Relaxed point defects in Pt3Sc (Pm-3m)

Each is one defect in a periodic cell, named by the atoms that it adds and removes. Nearby atoms may have rearranged, and its site needn't be the most stable one. Unless it was free, the lattice is the bulk crystal's, which may come from another functional.

One Pt vacancy (Pt35Sc12), relaxed in r2SCAN:
47
Lattice="3.9778 7.9557 3.9778 3.9778 3.9778 -7.9557 -7.9557 3.9778 3.9778" pbc="T T T"
Sc 3.976 4.042 -7.888
Pt 1.975 4.002 -5.967
Pt -0.002 5.97 -5.961
Pt 1.988 2.006 -3.992
Pt -1.991 5.985 -3.962
Pt 1.977 5.965 -4.006
Sc 3.979 7.891 -4.046
Sc 0 7.956 -3.978
Pt 5.967 9.945 -3.978
Pt 0.005 1.991 -1.964
Pt -1.985 3.969 -1.966
Pt 1.989 3.978 -1.989
Pt -3.979 5.989 -1.991
Pt 3.973 5.965 -2.014
Pt 1.983 7.935 -2.004
Pt -1.978 7.981 -1.99
Pt 0.002 9.942 -1.994
Pt 3.967 9.906 -2.005
Pt -1.975 11.909 -1.989
Pt 1.989 11.933 -1.989
Pt 0 5.924 -1.948
Sc -3.98 8.022 -0.07
Pt -1.986 1.989 0.038
Pt 1.99 5.949 0.014
Pt -1.989 5.967 0
Sc 0.012 7.948 0.005
Sc 3.978 7.956 0
Pt -1.992 9.944 -0.038
Pt 1.99 9.939 0.002
Sc 0.01 11.94 0.005
Sc 3.965 11.926 0.002
Sc 0.003 3.912 0.07
Pt -3.978 6.01 1.948
Pt -5.961 3.999 2.004
Pt -2 3.952 1.99
Pt 0.001 5.945 1.991
Pt -1.993 7.964 1.966
Pt 1.993 7.963 2.01
Pt 0 9.945 1.989
Pt -1.993 11.926 1.968
Pt -1.987 5.949 3.962
Pt -5.954 5.969 4.006
Sc -0.01 7.949 3.973
Sc -3.965 7.963 3.976
Pt -1.99 9.95 3.976
Sc -0.012 11.941 3.973
Pt -3.967 9.983 5.983
